Triclinic Rb2Li2ZrS4 from first principles

Rb2Li2ZrS4 was derived from Rb2Li2ZrTe4 (C222; itself a constructed crystal) by replacing Te by S, then rearranging the Li and Zr atoms into a pattern of space group P1.

We optimised the atoms and lattice with plane-wave PBEsol in VASP. We then ran the hybrid HSE06 (Quantum ESPRESSO) on the result. For comparison we relaxed it with the machine-learned potential MACE-MPA-0.

Computing times, on virtual CPUs of a shared Intel Xeon server
Method | k-points | One run
PBEsol (VASP) | 3×3×3 | not given
r2SCAN (Quantum ESPRESSO) | 3×3×3 | 4.5 min on 12 CPUs
mBEEF (VASP) | 3×3×3 | not given
HSE06 (Quantum ESPRESSO) | 2×2×2 | 9.9 min on 16 CPUs
MACE-MPA-0 | n/a | under 1 s on 1 CPU
One run is the wall time to compute the 18-atom cell from scratch, at fixed geometry with those k-points, plus any analysis of its bands, orbitals and charges, which differs between methods.

The formation energy's elemental references include the S8 molecule.

The crystal is triclinic (P1). Its primitive cell in fractional coordinates:
a, b, c = 7.314, 8.463, 8.274 Å; α, β, γ = 92.94°, 107.5°, 73.72°
Li 0.0118 0.004 0.9657
Li 0.0412 0.4569 0.9977
Li 0.9698 0.0195 0.5141
Li 0.9846 0.236 0.7618
Zr 0.9909 0.5083 0.5348
Zr 0.009 0.7563 0.2378
Rb 0.5391 0.3415 0.9051
Rb 0.4737 0.9251 0.3539
Rb 0.4953 0.3481 0.3778
Rb 0.4967 0.8986 0.8456
S 0.2077 0.6847 0.0549
S 0.1732 0.2319 0.5552
S 0.8039 0.5695 0.2288
S 0.7699 0.0643 0.6882
S 0.7833 0.5349 0.7089
S 0.8267 0.033 0.1993
S 0.2267 0.1854 0.032
S 0.1964 0.7023 0.5385

At 0 K, MACE-MPA-0 finds no imaginary vibration at the zone centre. In PBEsol another ordering, of space group C222, lies 110 meV/atom lower.

Method | Band gap (eV) | Formation energy (eV/atom) | Volume per atom (Å³) | Bulk modulus (GPa)
PBEsol | 0.77 | −1.291 | 26.03 | n/a
HSE06 | 1.66 | n/a | n/a | n/a
MACE-MPA-0 | n/a | −1.295 | 28.53 | 16

In PBEsol the gap is nearly direct in this ordered cell; the valence edge is mainly S p; the conduction edge is mainly Zr d.